Relaxed crystal structures

Pr5Si3 (I4/mcm), relaxed in r2SCAN:
{"group": "I4/mcm", "cell": {"a": 7.902, "c": 14.034}, "sites": [["Pr", "4c", 0, 0, 0], ["Pr", "16l", 0.1779, 0.6779, 0.146], ["Si", "4a", 0, 0, 0.25], ["Si", "8h", 0.3871, 0.8871, 0]]}

Ca5Si3 (I4/mcm), relaxed in PBEsol:
{"group": "I4/mcm", "cell": {"a": 7.559, "c": 14.574}, "sites": [["Ca", "4c", 0, 0, 0], ["Ca", "16l", 0.1792, 0.6792, 0.1409], ["Si", "4a", 0, 0, 0.25], ["Si", "8h", 0.3871, 0.8871, 0]]}

Yb5Si3 (I4/mcm), relaxed in r2SCAN:
{"group": "I4/mcm", "cell": {"a": 7.429, "c": 14.112}, "sites": [["Yb", "4c", 0, 0, 0], ["Yb", "16l", 0.1749, 0.6749, 0.1452], ["Si", "4a", 0, 0, 0.25], ["Si", "8h", 0.3843, 0.8843, 0]]}
